Relaxed surfaces of Sr4ZrO6 (R-3c)

Miller indices refer to the conventional cell with roughly a = 10.0 Å, c = 11.9 Å. A slab's termination, or an adsorbate's site, needn't be the most stable one. Unless it was free, the lattice is the bulk crystal's, which may come from another functional.

A (11-20) slab (36 O, 24 Sr and 6 Zr atoms), relaxed in r2SCAN:
66
Lattice="7.0256 0 0 -0.0326 9.9241 0 0 0 28.8984" pbc="T T F"
O 0.475 6.097 7.843
O 2.989 8.79 7.843
Sr 0.925 0.742 7.948
Sr 2.571 4.22 7.948
Sr 5.245 7.443 8.27
O 3.073 1.886 8.544
O 0.423 3.076 8.544
O 4.824 4.97 8.823
O 5.666 9.916 8.823
Sr 5.261 2.481 9.4
Zr 6.903 4.965 9.399
Sr 1.732 7.443 9.406
Zr 3.586 9.921 9.399
O 1.919 5.044 10.142
O 1.545 9.842 10.142
O 6.573 6.769 10.479
O 3.917 8.117 10.479
Sr 1.748 2.481 10.941
O 4.161 1.117 11.15
O 6.361 3.845 11.15
Sr 4.221 5.646 11.281
Sr 6.268 9.24 11.281
Sr 0.713 5.669 12.631
Sr 2.751 9.217 12.631
O 0.526 1.171 12.759
O 2.97 3.791 12.759
Sr 5.261 2.481 13.005
O 3.107 6.746 13.369
O 0.357 8.14 13.369
O 5.509 5.061 13.809
O 4.981 9.825 13.809
Zr 0 0 14.449
Zr 3.496 4.962 14.449
Sr 5.245 7.443 14.421
Sr 1.748 2.481 14.477
O 2.012 0.099 15.09
O 1.484 4.863 15.09
O 6.636 1.784 15.53
O 3.886 3.178 15.53
Sr 1.732 7.443 15.893
O 4.023 6.133 16.14
O 6.467 8.753 16.14
Sr 4.242 0.707 16.267
Sr 6.28 4.255 16.267
Sr 0.725 0.684 17.617
Sr 2.772 4.278 17.617
O 0.632 6.079 17.748
O 2.832 8.807 17.748
Sr 5.245 7.443 17.957
O 3.076 1.807 18.42
O 0.42 3.155 18.42
O 5.448 0.082 18.756
O 5.074 4.88 18.756
Zr 3.407 0.003 19.5
Sr 5.261 2.481 19.493
Zr 0.09 4.959 19.5
Sr 1.732 7.443 19.498
O 1.327 0.008 20.076
O 2.169 4.954 20.076
O 6.57 6.848 20.355
O 3.92 8.038 20.355
Sr 1.748 2.481 20.628
Sr 4.421 5.704 20.95
Sr 6.068 9.182 20.95
O 4.004 1.135 21.056
O 6.518 3.828 21.056

A (10-11) slab (24 O, 16 Sr and 4 Zr atoms), relaxed in r2SCAN with the first 16 atoms held:
44
Lattice="7.0256 0 0 -0.0163 7.0255 0 0 0 28.7056" pbc="T T F"
Zr 6.977 6.993 11.965
O 6.454 4.976 12.35
O 1.966 6.606 12.491
Sr 5.228 2.727 12.716
O 2.941 3.862 13.462
Sr 1.716 1.72 13.721
Sr 4.213 6.237 13.721
O 6.602 0.489 13.98
Sr 0.701 5.23 14.726
O 3.855 1.458 14.951
O 5.479 3.999 15.092
Zr 3.464 3.472 15.477
O 1.449 2.945 15.863
O 3.073 5.486 16.004
Sr 6.227 1.714 16.229
O 0.326 6.455 16.975
Sr 0.806 5.027 7.994
O 5.618 3.99 8.275
O 4.273 1.362 8.401
O 1.638 2.835 8.537
Zr 3.676 3.224 8.609
O 2.921 5.27 9.108
Sr 6.514 1.806 9.196
O 0.297 6.511 9.886
Sr 5.101 5.411 10.14
Sr 2.734 0.623 10.168
O 3.947 3.12 10.585
Sr 1.769 4.238 11.284
O 0.543 1.978 11.528
O 4.984 0.386 11.551
Sr 2.652 0.731 17.222
Sr 5.24 5.273 17.17
O 3.964 3.087 17.443
Sr 1.637 4.191 18.162
O 4.894 0.32 18.379
O 0.386 2.058 18.603
Zr 6.918 6.988 19.15
O 6.248 5.024 19.427
Sr 5.058 2.653 19.543
O 1.919 6.974 19.693
O 3 3.781 20.298
Sr 4.046 6.024 20.425
Sr 1.386 2.108 20.823
O 6.211 0.786 20.856

A (21-31) slab (48 O, 32 Sr and 8 Zr atoms), relaxed in r2SCAN with the first 41 atoms held:
88
Lattice="7.0256 0 0 -0.0489 15.695 0 0 0 29.631" pbc="T T F"
Sr 6.26 0.319 11.979
Zr 6.993 6.26 12.092
Sr 0.701 12.202 12.205
O 4.019 2.108 12.497
Sr 1.732 3.457 12.655
O 1.983 6.15 12.736
Sr 1.716 8.614 12.878
O 5.479 11.266 13.084
O 3.073 13.004 13.233
O 6.47 4.63 13.339
Sr 2.698 15.563 13.328
O 6.602 7.629 13.661
Zr 3.464 10.967 13.664
O 0.326 14.304 13.668
O 0.506 1.609 13.99
Sr 4.23 6.371 14.001
O 3.855 8.93 14.096
O 1.449 10.668 14.245
Sr 5.212 13.32 14.451
O 4.994 0.088 14.593
Sr 5.245 2.782 14.674
O 2.958 4.131 14.832
Sr 6.227 9.731 15.124
Zr 6.96 15.673 15.237
Sr 0.717 5.92 15.35
O 3.986 11.52 15.641
Sr 1.699 12.869 15.8
O 1.95 15.563 15.881
Sr 1.732 2.331 16.023
O 5.495 4.983 16.229
O 3.089 6.721 16.378
Sr 2.714 9.28 16.473
O 6.438 14.042 16.484
O 6.618 1.347 16.806
Zr 3.48 4.684 16.809
O 0.342 8.022 16.813
Sr 4.246 0.088 17.146
O 0.474 11.021 17.134
O 3.871 2.648 17.24
O 1.465 4.385 17.39
Sr 5.228 7.038 17.595
O 0.162 14.311 7.943
Sr 5.357 0.017 8.277
O 2.966 1.098 8.55
O 4.62 13.362 8.588
Sr 2.358 14.441 8.67
Zr 6.53 12.841 9.168
Sr 0.922 2.745 9.294
Sr 1.434 10.021 9.655
O 1.577 12.393 9.726
O 5.622 1.776 9.918
O 6.252 10.845 9.895
O 3.062 3.672 10.242
Sr 2.661 5.997 10.414
Zr 3.438 1.471 10.503
O 0.432 4.829 10.627
O 0.68 7.942 10.84
Sr 3.964 12.719 10.922
O 6.288 13.728 10.881
O 3.704 15.224 10.948
O 1.47 1.411 11.144
Sr 5.257 3.863 11.213
O 4.936 6.506 11.478
Sr 5.329 9.156 11.523
O 2.946 10.355 11.623
O 5.004 9.505 17.761
Sr 5.207 12.306 17.842
O 2.917 13.697 18.034
Sr 6.186 3.335 18.128
Zr 0.026 9.42 18.471
Sr 0.713 15.29 18.458
Sr 1.695 6.714 18.706
O 3.821 5.149 18.801
O 2.129 9.202 18.95
Sr 1.772 11.829 19.181
O 5.586 14.446 19.333
Sr 2.551 2.803 19.446
O 6.546 7.736 19.497
O 3.476 0.602 19.657
O 0.334 1.976 19.701
O 6.587 10.857 19.884
Sr 4.354 9.706 20.08
O 3.951 12.095 20.199
Zr 3.432 14.229 20.198
O 1.431 13.87 20.506
Sr 5.649 0.702 20.845
Sr 6.192 12.939 21.18
O 4.503 14.543 21.852

A (12-32) slab (48 O, 32 Sr and 8 Zr atoms), relaxed in r2SCAN:
88
Lattice="9.9241 0 0 -0.0231 12.178 0 0 0 26.8771" pbc="T T F"
Sr 7.501 3.25 7.171
O 9.615 2.441 7.986
O 8.517 5.305 7.955
O 5.765 2.221 8.197
O 1.581 4.915 8.22
Sr 0.416 7.036 8.154
Sr 2.177 1.877 8.525
O 1.035 11.916 8.797
Sr 5.88 12.151 8.827
O 8.066 11.213 8.989
Zr 9.819 4.112 9.081
O 1.715 8.919 9.184
Zr 9.767 10.233 9.196
O 8.78 8.423 9.495
Sr 4.233 8.2 9.788
O 4.977 5.722 10.033
Sr 7.491 6.265 9.983
Sr 9.13 1.128 10.175
O 8.163 3.52 10.265
O 1.223 3.032 10.443
Sr 2.546 5.135 10.362
Sr 2.489 11.04 10.409
O 3.767 1.054 10.459
Sr 5.778 3.061 10.49
O 0.104 5.843 10.498
O 4.881 10.491 10.473
O 6.702 0.658 11.015
O 0.081 10.549 11.143
Sr 7.33 9.965 11.334
O 6.062 7.876 11.597
Sr 0.701 7.966 11.637
O 3.147 7.288 11.706
Zr 4.884 0.014 11.937
Zr 4.925 6.072 12.103
Sr 9.211 4.276 12.426
O 6.741 5.109 12.384
Sr 2.448 2.225 12.487
O 3.739 4.442 12.516
O 9.863 1.347 12.773
O 3.105 11.457 12.783
O 4.988 1.624 13.215
Sr 7.447 0.951 13.296
Sr 4.201 9.127 13.337
O 6.025 11.057 13.29
Sr 0.669 11.148 13.54
Sr 7.37 7.145 13.581
O 8.769 9.218 13.587
O 9.829 6.472 13.663
O 4.954 6.749 14.104
O 1.765 8.817 14.094
O 1.154 3.655 14.361
Sr 2.445 5.871 14.39
O 8.076 2.987 14.493
Sr 5.606 3.821 14.451
Zr 9.892 2.024 14.774
Zr 0.009 8.082 14.94
Sr 4.191 0.131 15.24
O 1.746 0.808 15.171
O 8.755 0.221 15.28
Sr 7.464 10.309 15.543
O 4.789 9.726 15.735
O 8.115 7.439 15.862
O 4.789 2.254 16.379
Sr 9.039 5.036 16.387
O 3.67 5.065 16.434
O 1.126 7.043 16.418
O -0.011 9.783 16.404
Sr 2.347 2.962 16.515
Sr 2.381 9.235 16.468
O 6.654 4.576 16.612
Sr 5.687 6.969 16.702
O 9.84 2.375 16.844
Sr 7.326 1.831 16.895
Sr 0.636 12.074 17.089
O 6.014 11.852 17.382
Zr 5.027 10.042 17.681
O 3.155 11.356 17.694
Zr 4.998 3.985 17.796
O 6.728 9.062 17.888
Sr 8.914 8.123 18.05
O 3.835 8.359 18.08
Sr 2.716 6.219 18.352
Sr 4.477 1.061 18.723
O 3.312 3.182 18.657
O 9.052 5.875 18.68
O 6.3 2.792 18.922
O 5.202 5.655 18.891
Sr 7.316 4.847 19.706

A (11-20) slab with C added as an adsorbate (1 C, 24 O, 16 Sr and 4 Zr atoms, net moment 2 μB), relaxed in RPBE with the first 26 atoms held:
45
Lattice="7.1653 0 0 -0.1168 10.0912 0 0 0 24.0877" pbc="T T F"
O 0.348 6.249 6.616
O 3.06 8.888 6.616
Sr 0.934 0.796 6.74
Sr 2.591 4.249 6.74
Sr 5.286 7.568 7.054
O 3.136 1.89 7.279
O 0.388 3.156 7.279
O 5.809 0.006 7.62
O 4.88 5.04 7.62
Sr 5.345 2.523 8.146
Sr 1.704 7.568 8.149
Zr 6.983 5.065 8.174
Zr 3.589 10.072 8.174
O 1.901 5.146 8.896
O 1.507 9.991 8.896
O 6.659 6.866 9.312
O 3.914 8.271 9.312
Sr 1.762 2.523 9.813
O 4.236 1.154 9.953
O 6.454 3.891 9.953
Sr 4.216 5.752 10.146
Sr 6.357 9.385 10.146
Sr 0.633 5.752 11.442
Sr 2.774 9.385 11.442
O 0.653 1.154 11.634
O 2.871 3.891 11.634
Sr 5.363 2.51 11.781
O 3.048 6.865 12.134
O 0.31 8.262 12.287
O 5.08 9.967 12.629
O 5.412 5.125 12.778
Zr 0.092 0.01 13.353
Zr 3.321 5.237 13.353
Sr 5.291 7.593 13.396
Sr 1.771 2.51 13.521
O 1.264 5.067 13.931
O 2.058 10.069 13.969
O 6.644 1.923 14.184
O 3.888 3.293 14.513
Sr 1.587 7.661 14.671
O 3.743 6.482 14.882
Sr 6.214 4.206 14.958
O 6.52 8.975 14.975
Sr 4.604 0.53 15.064
C 3.854 2.938 15.834

A (11-20) slab with C added as an adsorbate (1 C, 24 O, 16 Sr and 4 Zr atoms, net moment 2 μB), relaxed in RPBE with the first 26 atoms held:
45
Lattice="7.1653 0 0 -0.1168 10.0912 0 0 0 24.0877" pbc="T T F"
O 0.348 6.249 6.616
O 3.06 8.888 6.616
Sr 0.934 0.796 6.74
Sr 2.591 4.249 6.74
Sr 5.286 7.568 7.054
O 3.136 1.89 7.279
O 0.388 3.156 7.279
O 5.809 0.006 7.62
O 4.88 5.04 7.62
Sr 5.345 2.523 8.146
Sr 1.704 7.568 8.149
Zr 6.983 5.065 8.174
Zr 3.589 10.072 8.174
O 1.901 5.146 8.896
O 1.507 9.991 8.896
O 6.659 6.866 9.312
O 3.914 8.271 9.312
Sr 1.762 2.523 9.813
O 4.236 1.154 9.953
O 6.454 3.891 9.953
Sr 4.216 5.752 10.146
Sr 6.357 9.385 10.146
Sr 0.633 5.752 11.442
Sr 2.774 9.385 11.442
O 0.653 1.154 11.634
O 2.871 3.891 11.634
Sr 5.374 2.484 11.795
O 0.319 8.244 12.23
O 3.105 6.846 12.38
O 5.489 5.121 12.696
O 5.083 9.962 12.659
Zr 3.415 4.971 13.384
Sr 5.303 7.553 13.399
Zr 0.004 10.061 13.394
Sr 1.772 2.474 13.468
O 2.208 0.001 13.921
O 1.321 4.98 13.958
O 6.716 1.831 14.306
O 3.997 3.104 14.267
Sr 1.614 7.566 14.554
Sr 4.51 0.648 14.874
Sr 6.213 4.176 14.881
O 6.654 8.871 14.931
C 4.022 6.21 15.349
O 3.845 7.402 15.796

A (11-20) slab (24 O, 16 Sr and 4 Zr atoms), relaxed in RPBE with the first 26 atoms held:
44
Lattice="7.1653 0 0 -0.1168 10.0912 0 0 0 24.0877" pbc="T T F"
O 0.348 6.249 6.616
O 3.06 8.888 6.616
Sr 0.934 0.796 6.74
Sr 2.591 4.249 6.74
Sr 5.286 7.568 7.054
O 3.136 1.89 7.279
O 0.388 3.156 7.279
O 5.809 0.006 7.62
O 4.88 5.04 7.62
Sr 5.345 2.523 8.146
Sr 1.704 7.568 8.149
Zr 6.983 5.065 8.174
Zr 3.589 10.072 8.174
O 1.901 5.146 8.896
O 1.507 9.991 8.896
O 6.659 6.866 9.312
O 3.914 8.271 9.312
Sr 1.762 2.523 9.813
O 4.236 1.154 9.953
O 6.454 3.891 9.953
Sr 4.216 5.752 10.146
Sr 6.357 9.385 10.146
Sr 0.633 5.752 11.442
Sr 2.774 9.385 11.442
O 0.653 1.154 11.634
O 2.871 3.891 11.634
Sr 5.35 2.516 11.775
O 3.071 6.864 12.271
O 0.324 8.268 12.282
O 5.481 5.149 12.697
O 5.087 9.994 12.682
Sr 1.768 2.518 13.442
Zr 3.403 5.061 13.414
Sr 5.279 7.571 13.437
Zr 0.011 10.068 13.412
O 1.297 5.034 13.966
O 2.108 10.09 13.971
O 6.719 1.89 14.299
O 3.974 3.158 14.311
Sr 1.701 7.558 14.538
Sr 4.529 0.786 14.848
Sr 6.177 4.24 14.847
O 3.911 6.26 14.969
O 6.618 8.906 14.975
